Relaxed point defects in C18B23N23 (Cm)

Each is one defect in a periodic cell, named by the atoms that it adds and removes. Nearby atoms may have rearranged, and its site needn't be the most stable one. Unless it was free, the lattice is the bulk crystal's, which may come from another functional.

One interstitial B atom (B70C54N69, charge +3), loosely relaxed in r2SCAN+rVV10:
193
Lattice="3.8551 0 7.9082 -8.8173 0 4.0219 1.9276 -19.9215 3.9541" pbc="T T T"
C -0.628 -2.435 1.246
C -0.934 -3.661 1.88
C -0.89 -1.214 1.917
B -0.901 -6.194 1.973
C -1.534 -3.672 3.181
C -1.441 -1.227 3.242
N -1.496 -6.172 3.279
N -1.333 -11.17 3.386
N -1.338 -8.661 3.377
N -4.877 -1.275 3.43
N -4.734 -3.818 3.487
C -2.009 -4.922 3.749
C 1.907 -17.454 3.91
B -3.621 -4.942 3.949
C -1.764 -2.449 3.878
B 1.944 -12.509 4.037
B -1.616 -12.426 4.044
B 1.953 -10.01 4.026
B -1.598 -9.923 4.049
B 1.891 -7.513 3.999
B -1.681 -7.42 4.007
B 1.802 -5.005 3.961
B 1.854 -2.498 3.981
B 1.908 -0.002 4.001
B -5.428 -5.009 4.055
B -5.121 -2.486 4.127
B -5.201 -0.005 4.073
B -5.023 -7.513 4.166
C 1.331 -19.916 5.22
C 1.355 -17.47 5.235
C -2.585 -4.897 5.153
C -2.303 -2.443 5.232
C 1.387 -15.033 5.252
N 1.388 -10.001 5.347
N 1.329 -7.507 5.317
N -2.255 -7.427 5.333
N -6.068 -5.01 5.287
N 1.245 -5.006 5.28
N 1.298 -2.505 5.302
N 1.348 -0.007 5.324
N -2.198 -17.432 5.365
N -2.186 -14.928 5.367
N 1.385 -12.494 5.354
N -2.17 -12.424 5.371
N -5.686 -9.995 5.429
N -2.151 -9.922 5.376
N -5.709 -7.486 5.412
N -5.794 -2.52 5.377
N -5.766 -0.012 5.389
C 1.07 -18.687 5.891
C 1.098 -16.244 5.902
B 1.007 -6.258 5.95
B 0.992 -3.751 5.943
C -2.634 -3.645 5.888
C -2.525 -1.218 5.912
B -2.468 -18.678 6.027
B -2.467 -16.179 6.027
B -2.454 -13.679 6.029
B 1.105 -13.738 5.992
B -2.43 -11.178 6.037
B 1.117 -11.243 6.017
B 1.09 -8.755 5.995
B -2.45 -8.683 6.027
B -6.176 -6.265 6.019
B -2.605 -6.199 5.963
B -6.215 -3.744 6.003
B 1.054 -1.252 5.975
B -6.07 -1.25 6.044
B -6.001 -11.242 6.081
B -5.994 -8.754 6.078
C 0.522 -18.687 7.218
C 0.544 -16.23 7.234
C -3.118 -3.673 7.223
C -3.077 -1.219 7.233
C -6.621 -16.23 7.279
N 0.545 -13.779 7.33
N 0.568 -11.263 7.345
N 0.541 -8.757 7.326
N -6.713 -6.259 7.333
N 0.444 -6.26 7.274
N -3.085 -6.14 7.32
N -6.741 -3.755 7.321
N 0.423 -3.756 7.265
N 0.498 -1.26 7.304
N -3.018 -18.686 7.355
N -3.022 -16.18 7.353
N -6.61 -13.78 7.377
N -3.01 -13.675 7.355
N -6.577 -11.266 7.394
N -2.987 -11.168 7.362
N -6.597 -8.757 7.377
N -2.995 -8.655 7.356
N -6.651 -1.257 7.352
C 3.787 -2.445 7.834
C 0.24 -19.912 7.876
C 0.257 -17.455 7.891
C 0.277 -15.002 7.926
B 3.846 -7.416 7.95
B 0.164 -5.006 7.908
C -3.377 -4.907 7.915
C 3.767 -4.908 7.853
B 0.203 -2.505 7.943
C -3.368 -2.44 7.897
B -3.295 -17.429 8.015
B 3.859 -17.426 7.966
C -6.885 -15.002 7.974
B -3.287 -14.93 8.017
B 3.872 -14.928 7.969
B 0.288 -12.507 8.013
B -3.274 -12.425 8.019
B 3.882 -12.424 7.97
B 0.304 -10.007 8.006
B -3.259 -9.92 8.023
B 0.243 -7.508 7.962
B -3.302 -7.415 8.015
B 0.257 -0.006 7.978
C 3.201 -4.888 9.133
C -0.307 -19.916 9.202
C -0.293 -17.467 9.212
C -0.265 -15.031 9.227
C -3.9 -4.884 9.213
C -3.914 -2.436 9.221
N -3.848 -17.43 9.341
N 3.304 -17.429 9.292
N -3.843 -14.927 9.342
N 3.32 -14.927 9.297
N -0.252 -12.49 9.339
N -3.833 -12.425 9.343
N 3.329 -12.425 9.297
N -3.814 -9.923 9.348
N 3.346 -9.926 9.301
N -0.255 -7.496 9.326
N -3.845 -7.424 9.338
N 3.308 -7.433 9.274
N -0.375 -5.009 9.252
N -0.312 -2.515 9.302
N -0.275 -0.015 9.319
N -0.21 -9.994 9.353
C -0.575 -18.688 9.87
B 3.019 -18.676 9.948
C -0.554 -16.242 9.878
B -0.5 -6.249 9.938
B -0.545 -3.758 9.919
C -4.187 -3.662 9.872
C -4.181 -1.209 9.882
B -4.125 -18.675 10.002
B -4.123 -16.178 10.003
B 3.038 -16.179 9.956
B -4.116 -13.678 10.003
B -0.539 -13.736 9.972
B 3.05 -13.679 9.958
B -4.098 -11.178 10.007
B -0.49 -11.241 10.014
B 3.07 -11.179 9.964
B -0.448 -8.751 10.021
B -4.104 -8.683 10.002
B 3.065 -8.685 9.954
B -4.177 -6.18 9.956
B -0.524 -1.253 9.984
C -1.129 -18.686 11.193
C -1.109 -16.227 11.21
C -4.76 -3.68 11.194
C -4.738 -1.217 11.2
N -4.689 -18.679 11.322
N 2.466 -18.682 11.277
N -4.68 -16.178 11.327
N 2.484 -16.179 11.283
N -1.095 -13.776 11.311
N -4.671 -13.674 11.329
N 2.498 -13.675 11.286
N -1.031 -11.256 11.344
N -4.653 -11.168 11.333
N -4.661 -8.659 11.323
N -4.741 -6.139 11.285
N -0.924 -8.734 11.382
N -0.81 -6.175 11.418
C 5.741 -19.912 11.802
C -1.414 -19.91 11.854
C -1.398 -17.453 11.864
B 2.207 -17.428 11.944
C -1.373 -14.999 11.906
B 2.223 -14.93 11.948
B -1.341 -12.505 11.999
B -1.261 -10.003 12.023
B -4.926 -9.921 11.993
C -1.97 -19.91 13.178
C -1.952 -17.465 13.186
C -1.916 -15.032 13.205
N -1.893 -12.492 13.319
C -2.238 -18.683 13.845
C -2.21 -16.244 13.854
B -2.19 -13.737 13.95
C -2.79 -18.686 15.167

One interstitial B atom (B70C54N69, charge -1), loosely relaxed in r2SCAN+rVV10:
193
Lattice="3.8551 0 7.9082 -8.8173 0 4.0219 1.9276 -19.9215 3.9541" pbc="T T T"
C -0.601 -2.446 1.283
C -0.855 -3.664 1.941
C -0.894 -1.222 1.949
B -0.832 -6.166 2.02
C -1.412 -3.685 3.275
C -1.447 -1.227 3.263
N -1.299 -11.143 3.383
N -1.347 -8.643 3.372
N -1.39 -6.136 3.355
N -4.932 -3.748 3.39
N -4.948 -1.247 3.373
C 1.841 -17.458 3.92
C -1.709 -2.461 3.93
C -1.731 -0.004 3.934
C 1.874 -15.015 3.952
B 1.911 -12.518 4.024
B -1.618 -12.407 4.018
B 1.939 -10.009 4.022
B -1.606 -9.901 4.036
B 1.949 -7.499 4.016
B -1.646 -7.395 4.033
C -1.672 -4.902 3.965
B -5.212 -2.494 4.045
B -5.2 -4.993 4.058
C 1.299 -19.917 5.242
C 1.312 -17.471 5.245
N -2.291 -17.405 5.277
C 1.372 -15.035 5.257
N -2.32 -14.9 5.306
N -2.222 -12.403 5.333
N 1.398 -7.503 5.344
N 1.417 -5.001 5.344
C -2.211 -4.884 5.26
C -2.263 -2.453 5.256
N 1.401 -2.501 5.328
C -2.294 -0.007 5.254
N 1.388 0 5.311
N 1.394 -12.493 5.36
N -5.803 -9.998 5.384
N 1.399 -10.002 5.355
N -2.185 -9.908 5.354
N -5.778 -7.5 5.384
N -2.201 -7.42 5.355
N -5.752 -5.001 5.386
N -5.765 -2.499 5.371
C 1.033 -18.7 5.908
C 1.079 -16.247 5.924
C -2.511 -3.67 5.916
C -2.559 -1.229 5.919
B -2.507 -18.659 5.974
B -2.535 -16.144 5.966
B -2.503 -13.669 5.989
B 1.123 -13.75 5.999
B 1.134 -11.25 6.024
B -6.09 -11.245 6.045
B -2.474 -11.166 6.003
B 1.127 -8.75 6.011
B -6.059 -8.747 6.047
B -2.47 -8.668 6.015
B -6.038 -6.244 6.047
B -2.489 -6.169 5.995
B 1.133 -6.246 6.004
B -6.03 -3.745 6.042
B 1.137 -3.746 5.999
B -6.039 -1.245 6.025
B 1.121 -1.249 5.981
C 0.489 -18.699 7.241
C -3.101 -1.226 7.237
N -3.031 -18.662 7.312
C -6.695 -16.23 7.27
N -3.002 -16.161 7.329
C 0.579 -16.226 7.261
N -2.994 -13.656 7.346
N -3.024 -11.152 7.336
N 0.573 -8.759 7.339
N -3.032 -8.644 7.338
N 0.578 -6.253 7.33
N -3.05 -6.136 7.329
N 0.583 -3.751 7.325
C -3.064 -3.686 7.25
N 0.568 -1.251 7.309
N -6.668 -13.778 7.361
N 0.615 -13.788 7.359
N -6.623 -11.264 7.38
N 0.595 -11.271 7.359
N -6.606 -8.756 7.378
N -6.59 -6.252 7.375
N -6.583 -3.75 7.368
N -6.591 -1.25 7.353
C 0.252 -17.472 7.927
C -3.327 -4.901 7.943
C 3.838 -4.898 7.898
C -3.357 -2.458 7.907
C 3.808 -2.459 7.866
B -3.294 -19.913 7.98
B -3.281 -17.412 7.986
C 0.373 -15.024 7.961
B -3.261 -14.915 8.001
B 0.332 -12.521 8.037
B -3.278 -12.411 8
B 0.305 -10.01 8.008
B -3.3 -9.904 7.996
B 0.298 -7.5 7.993
B -3.316 -7.395 8.004
B 3.857 -7.393 7.961
B -6.85 -4.994 8.037
B 0.314 -4.995 7.993
B -6.861 -2.496 8.023
B 0.302 -2.498 7.98
B -6.865 0.001 8.009
B 0.271 -0.003 7.958
C -0.299 -17.502 9.227
C -3.865 -4.877 9.237
C 3.298 -4.878 9.193
C -3.907 -2.445 9.235
N -3.842 -19.918 9.31
N -3.819 -17.414 9.319
N 3.35 -17.427 9.257
C -0.063 -15.013 9.327
N -3.798 -14.911 9.335
N 3.378 -14.908 9.287
N -3.829 -12.407 9.329
N 3.399 -12.404 9.306
N -0.264 -9.998 9.327
N -3.852 -9.909 9.325
N 3.351 -9.906 9.293
N -0.264 -7.5 9.316
N -3.866 -7.417 9.328
N 3.311 -7.416 9.287
N -0.241 -5 9.319
N -0.255 -2.497 9.305
N -0.231 -12.49 9.356
C -0.635 -18.71 9.872
B 3.035 -18.674 9.913
B 3.048 -16.175 9.868
C -4.159 -3.66 9.894
C -4.203 -1.217 9.902
B -4.103 -18.668 9.973
C -0.475 -16.287 9.987
B -4.081 -16.166 9.989
B -4.079 -13.665 9.994
B -0.525 -13.738 10.007
B 3.091 -13.655 9.967
B -4.107 -11.162 9.99
B -0.545 -11.243 9.995
B 3.106 -11.159 9.965
B -4.128 -8.665 9.989
B -0.544 -8.746 9.981
B 3.061 -8.664 9.954
B -4.145 -6.165 9.971
B -0.529 -6.244 9.978
B -0.521 -3.744 9.974
B -0.541 -1.243 9.955
B 0.82 -15.594 10.619
N 2.224 -16.193 11.068
C -1.198 -18.696 11.205
N 2.445 -18.674 11.229
C -1.219 -16.226 11.23
C -4.716 -3.683 11.23
C -4.752 -1.221 11.221
N -4.654 -18.673 11.299
N -4.631 -16.163 11.314
N -1.247 -13.765 11.266
N -4.62 -13.656 11.324
N 2.486 -13.63 11.252
N -1.14 -11.259 11.301
N -4.646 -11.152 11.323
N -1.106 -8.754 11.304
N -4.675 -8.644 11.317
N -1.084 -6.251 11.304
N -4.702 -6.134 11.306
C 5.704 -19.918 11.82
B 1.758 -14.839 11.755
C -1.462 -19.915 11.858
C -1.499 -17.459 11.877
B 2.08 -17.444 11.853
C -1.533 -15.003 11.889
B -1.466 -12.515 11.95
B -4.903 -17.422 11.958
B -4.881 -14.913 11.986
B -4.89 -12.41 11.993
B -1.394 -10.006 11.965
B -4.926 -9.902 11.984
B -1.368 -7.498 11.965
C -2.017 -19.918 13.192
N 1.64 -19.914 13.234
C -2.046 -17.471 13.192
C -2.05 -15.032 13.178
N -2.008 -12.489 13.28
C -2.305 -18.701 13.855
C -2.315 -16.25 13.853
B -2.295 -13.742 13.921
C -2.85 -18.694 15.182

One interstitial B atom (B70C54N69, charge -3), loosely relaxed in r2SCAN+rVV10:
193
Lattice="3.8551 0 7.9082 -8.8173 0 4.0219 1.9276 -19.9215 3.9541" pbc="T T T"
C -0.615 -2.453 1.261
C -0.639 -0.011 1.262
C -0.866 -3.675 1.92
C -0.91 -1.23 1.923
B -0.845 -6.17 1.996
C -1.464 -1.238 3.246
N -1.404 -6.143 3.333
C -1.42 -3.696 3.251
N -1.342 -11.16 3.375
N -1.381 -8.654 3.353
N -4.941 -3.749 3.403
N -4.988 -1.248 3.382
C 1.875 -17.464 3.923
C -1.682 -4.904 3.944
C -1.717 -2.465 3.913
C -1.756 -0.013 3.907
C 1.93 -15.019 3.991
B 1.948 -12.523 4.045
B 1.947 -10.008 4.027
B -1.641 -9.914 4.022
B 1.948 -7.497 4.02
B -1.668 -7.401 4.013
B 1.939 -2.492 4.013
B -1.573 -12.423 4.059
B -5.2 -4.992 4.07
B -5.234 -2.493 4.055
C 1.307 -17.487 5.24
C -2.222 -4.89 5.243
C -2.267 -2.45 5.24
C -2.302 -0.005 5.228
N -2.222 -17.419 5.349
C 1.38 -15.038 5.268
N 1.385 -9.992 5.349
N -2.202 -9.917 5.345
N 1.389 -7.496 5.345
N -2.22 -7.428 5.335
N 1.382 -2.497 5.339
N -2.071 -14.917 5.413
N 1.386 -12.486 5.36
N -2.152 -12.415 5.372
N -5.779 -10.001 5.399
N -5.774 -7.5 5.393
N -5.751 -4.999 5.398
N 1.412 -4.997 5.352
N -5.784 -2.497 5.384
C 1.01 -18.709 5.88
C 1.044 -16.26 5.919
C -2.517 -3.672 5.9
C -2.56 -1.219 5.9
B -2.515 -18.665 6.003
B 1.08 -13.745 6.008
B -2.455 -11.176 6.019
B 1.101 -11.244 6.013
B -2.487 -8.675 6.002
B 1.107 -8.744 6.007
B -2.501 -6.171 5.974
B 1.125 -6.24 6.009
B 1.126 -3.742 6.009
B -6.068 -1.24 6.039
B 1.091 -1.242 5.992
B -2.396 -16.172 6.073
B -2.342 -13.672 6.089
B -6.046 -11.252 6.068
B -6.047 -8.751 6.055
B -6.036 -6.243 6.055
B -6.036 -3.742 6.054
C 0.44 -18.708 7.197
C 0.459 -16.254 7.207
C -3.071 -3.69 7.229
C -3.108 -1.226 7.224
N -3.076 -18.67 7.324
C -6.635 -16.237 7.299
N 0.492 -13.757 7.306
N 0.525 -11.25 7.325
N -3.011 -11.163 7.343
N -3.045 -8.656 7.326
N 0.545 -8.747 7.33
N 0.57 -6.247 7.335
N -3.06 -6.142 7.31
N 0.569 -3.747 7.333
N 0.532 -1.249 7.316
N -2.862 -16.183 7.41
N -6.6 -13.78 7.396
N -2.778 -13.653 7.439
N -6.592 -11.263 7.399
N -6.6 -8.753 7.383
N -6.588 -6.25 7.383
N -6.588 -3.747 7.381
N -6.621 -1.246 7.367
C 0.156 -17.484 7.847
C 3.795 -2.459 7.843
B 3.866 -9.919 7.95
B 3.845 -7.403 7.943
C -3.335 -4.901 7.921
C 3.828 -4.901 7.871
C -3.364 -2.451 7.888
C 3.774 -0.002 7.85
B -3.339 -19.91 7.992
B 3.838 -19.912 7.955
B -3.245 -17.405 8.022
B 3.853 -17.412 7.961
C 0.217 -15.028 7.974
B 0.231 -12.512 7.994
B -3.167 -12.437 8.046
B 0.258 -10.004 7.99
B -3.299 -9.92 7.995
B 0.282 -7.494 7.993
B -3.325 -7.403 7.988
B -6.85 -4.991 8.048
B 0.306 -4.99 8.001
B 0.277 -2.494 7.988
B -2.664 -14.937 8.271
C -1.077 -15.018 8.896
C -0.408 -17.483 9.168
C -3.876 -4.889 9.217
C 3.287 -4.889 9.17
C -3.917 -2.446 9.217
N -3.88 -19.917 9.326
N 3.278 -19.916 9.28
N 3.306 -17.414 9.293
N 3.421 -14.917 9.339
N -0.314 -12.47 9.31
N 3.339 -12.418 9.3
N -0.3 -9.989 9.314
N -3.846 -9.922 9.327
N 3.31 -9.919 9.278
N -0.276 -7.496 9.318
N -3.875 -7.43 9.311
N 3.294 -7.429 9.268
N -0.248 -4.999 9.327
N -0.279 -2.5 9.313
N -0.317 -0.001 9.294
N -3.797 -17.416 9.361
N -3.633 -14.921 9.445
N -3.737 -12.42 9.377
B 0.416 -15.049 9.538
C -0.658 -18.684 9.838
C -0.663 -16.214 9.828
B 3.012 -18.662 9.945
B 3.029 -8.674 9.934
B -4.155 -6.17 9.949
C -4.169 -3.665 9.872
C -4.207 -1.213 9.879
B -4.129 -18.657 9.994
B -4.032 -16.155 10.034
B 3.1 -16.167 9.988
B -0.503 -13.786 9.976
B -3.995 -13.692 10.042
B 3.121 -13.676 9.993
B -0.576 -11.256 9.973
B -4.08 -11.185 10.001
B 3.053 -11.175 9.951
B -4.132 -8.678 9.979
B -0.558 -8.747 9.979
B -0.535 -6.242 9.985
B -0.533 -3.743 9.985
B -0.574 -1.244 9.965
C -1.202 -18.685 11.182
C -1.215 -16.218 11.198
C -4.727 -3.69 11.204
C -4.76 -1.229 11.202
N -4.705 -18.666 11.316
N 2.455 -18.668 11.269
N -4.668 -16.165 11.336
N 2.573 -16.167 11.323
N -1.188 -13.774 11.304
N -4.641 -13.667 11.34
N 2.645 -13.658 11.347
N -1.117 -11.261 11.316
N -4.665 -11.166 11.321
N -1.105 -8.754 11.311
N -4.687 -8.658 11.307
N -1.083 -6.251 11.314
N -4.713 -6.145 11.285
C -1.463 -19.902 11.838
B 2.175 -19.915 11.928
C -1.472 -17.439 11.856
B 2.217 -17.415 11.949
C -1.453 -15.005 11.91
B -4.899 -14.921 12.013
B 2.327 -14.916 11.998
B -1.411 -12.532 11.973
B -4.931 -12.427 11.99
B -1.375 -10.017 11.972
B -1.365 -7.501 11.972
C -2.013 -19.915 13.173
C -2.002 -17.469 13.196
C -1.954 -15.038 13.22
N -1.938 -12.495 13.315
C -2.282 -18.694 13.847
C -2.243 -16.25 13.877
B -2.204 -13.75 13.967
C -2.831 -18.697 15.174

One interstitial B atom (B70C54N69, charge +2, atomic moments summing to 0.6 μB), loosely relaxed in r2SCAN+rVV10:
193
Lattice="3.8551 0 7.9082 -8.8173 0 4.0219 1.9276 -19.9215 3.9541" pbc="T T T"
C -0.627 -2.434 1.248
C -0.935 -3.659 1.882
C -0.888 -1.213 1.92
B -0.903 -6.188 1.976
C -1.54 -3.662 3.179
C -1.437 -1.224 3.244
N -1.496 -6.172 3.281
N -1.327 -11.168 3.388
N -1.334 -8.659 3.379
N -4.874 -1.275 3.431
N -4.749 -3.817 3.476
C -2.062 -4.921 3.727
C 1.903 -17.454 3.909
B -3.627 -4.952 3.935
C -1.76 -2.455 3.877
B 1.948 -12.513 4.032
B -1.608 -12.425 4.048
B 1.955 -10.011 4.023
B -1.595 -9.919 4.049
B 1.886 -7.51 3.996
B -1.682 -7.411 4.004
B 1.794 -5.003 3.959
B 1.85 -2.499 3.981
B 1.909 -0.003 4.002
B -5.428 -5.005 4.055
B -5.122 -2.488 4.126
B -5.195 -0.006 4.077
B -5.04 -7.51 4.155
C 1.329 -19.912 5.223
C 1.353 -17.469 5.233
C 1.389 -15.035 5.248
C -2.603 -4.896 5.155
C -2.314 -2.448 5.231
N 1.391 -10.002 5.345
N 1.326 -7.507 5.316
N -2.264 -7.426 5.33
N -6.076 -5.01 5.286
N 1.24 -5.006 5.279
N 1.296 -2.503 5.303
N 1.351 -0.006 5.326
N -2.188 -17.43 5.37
N -2.174 -14.927 5.374
N 1.392 -12.495 5.352
N -2.161 -12.424 5.375
N -5.689 -9.993 5.426
N -2.15 -9.921 5.377
N -5.72 -7.485 5.404
N -5.796 -2.52 5.376
N -5.764 -0.013 5.392
C 1.067 -18.689 5.892
C 1.098 -16.244 5.898
B 1.001 -6.256 5.948
B 0.987 -3.749 5.942
C -2.646 -3.643 5.884
C -2.531 -1.22 5.911
B -2.461 -18.676 6.032
B -2.457 -16.179 6.034
B -2.443 -13.679 6.035
B 1.11 -13.743 5.989
B -2.424 -11.177 6.039
B 1.124 -11.246 6.014
B 1.09 -8.755 5.994
B -2.455 -8.679 6.025
B -6.185 -6.262 6.015
B -2.614 -6.194 5.961
B -6.221 -3.745 6
B -6.07 -1.252 6.045
B 1.054 -1.251 5.977
B -6 -11.244 6.075
B -6 -8.751 6.074
C 0.519 -18.691 7.22
C 0.543 -16.229 7.234
C -3.125 -3.674 7.226
C -3.082 -1.219 7.233
C -6.623 -16.23 7.277
N 0.552 -13.781 7.326
N 0.576 -11.266 7.343
N 0.541 -8.759 7.325
N -6.721 -6.259 7.331
N 0.436 -6.26 7.271
N -3.09 -6.141 7.32
N -6.747 -3.755 7.319
N 0.416 -3.754 7.262
N 0.5 -1.257 7.306
N -3.011 -18.686 7.36
N -3.012 -16.18 7.359
N -6.608 -13.781 7.372
N -2.998 -13.674 7.362
N -6.574 -11.266 7.39
N -2.981 -11.167 7.365
N -6.6 -8.756 7.375
N -2.999 -8.654 7.355
N -6.653 -1.258 7.352
C 3.787 -2.447 7.835
C 0.238 -19.914 7.875
C 0.256 -17.455 7.89
C 0.28 -15.009 7.925
B 0.151 -5.003 7.903
C -3.382 -4.905 7.915
C 3.763 -4.905 7.854
B 0.2 -2.502 7.942
C -3.37 -2.442 7.899
B -3.287 -17.43 8.02
B 3.865 -17.427 7.969
C -6.884 -15.009 7.968
B -3.275 -14.93 8.023
B 3.882 -14.929 7.975
B 0.296 -12.513 8.011
B -3.264 -12.424 8.023
B 0.308 -10.01 8.004
B -3.257 -9.918 8.023
B 0.238 -7.507 7.959
B -3.306 -7.412 8.015
B 3.846 -7.412 7.953
B 0.261 -0.004 7.981
C 3.194 -4.885 9.131
C -0.312 -19.917 9.208
C -0.294 -17.47 9.212
C -0.263 -15.034 9.228
N -0.397 -5.008 9.242
C -3.903 -4.881 9.215
C -3.914 -2.435 9.224
N -3.841 -17.43 9.346
N 3.31 -17.427 9.296
N -3.831 -14.927 9.348
N 3.33 -14.926 9.302
N -0.244 -12.491 9.338
N -3.824 -12.424 9.347
N 3.336 -12.425 9.301
N -3.811 -9.922 9.349
N 3.35 -9.925 9.301
N -0.263 -7.497 9.321
N -3.848 -7.425 9.34
N 3.312 -7.432 9.279
N -0.317 -2.512 9.299
N -0.27 -0.012 9.322
N -0.207 -9.994 9.35
C -0.577 -18.693 9.871
C -0.552 -16.245 9.875
B -0.515 -6.247 9.931
B -0.555 -3.756 9.914
C -4.188 -3.66 9.873
C -4.183 -1.209 9.887
B -4.121 -18.677 10.005
B 3.023 -18.676 9.951
B -4.114 -16.179 10.008
B 3.046 -16.178 9.962
B -4.105 -13.68 10.008
B -0.534 -13.741 9.97
B 3.059 -13.68 9.963
B -4.092 -11.178 10.009
B -0.485 -11.243 10.012
B 3.075 -11.178 9.965
B -0.453 -8.751 10.017
B -4.105 -8.682 10.004
B 3.07 -8.682 9.957
B -4.179 -6.176 9.955
B -0.522 -1.252 9.986
C -1.134 -18.688 11.196
C -1.109 -16.228 11.21
C -4.76 -3.68 11.197
C -4.739 -1.215 11.204
N -4.687 -18.679 11.325
N 2.472 -18.68 11.28
N -4.671 -16.177 11.332
N 2.494 -16.177 11.289
N -1.091 -13.777 11.307
N -4.661 -13.674 11.334
N 2.508 -13.674 11.292
N -1.028 -11.258 11.341
N -4.649 -11.17 11.334
N -4.661 -8.659 11.326
N -4.742 -6.14 11.285
N -0.935 -8.735 11.377
N -0.836 -6.179 11.404
C 5.738 -19.909 11.803
C -1.418 -19.91 11.854
C -1.4 -17.454 11.864
B 2.215 -17.428 11.948
C -1.37 -15.007 11.901
B 2.234 -14.929 11.955
B -1.337 -12.51 11.997
B -4.928 -12.426 11.996
B -1.263 -10.005 12.018
B -4.923 -9.921 11.994
C -1.974 -19.911 13.181
C -1.955 -17.467 13.186
C -1.916 -15.034 13.202
N -1.891 -12.492 13.316
C -2.242 -18.688 13.845
C -2.211 -16.244 13.85
B -2.188 -13.742 13.945
C -2.795 -18.686 15.168
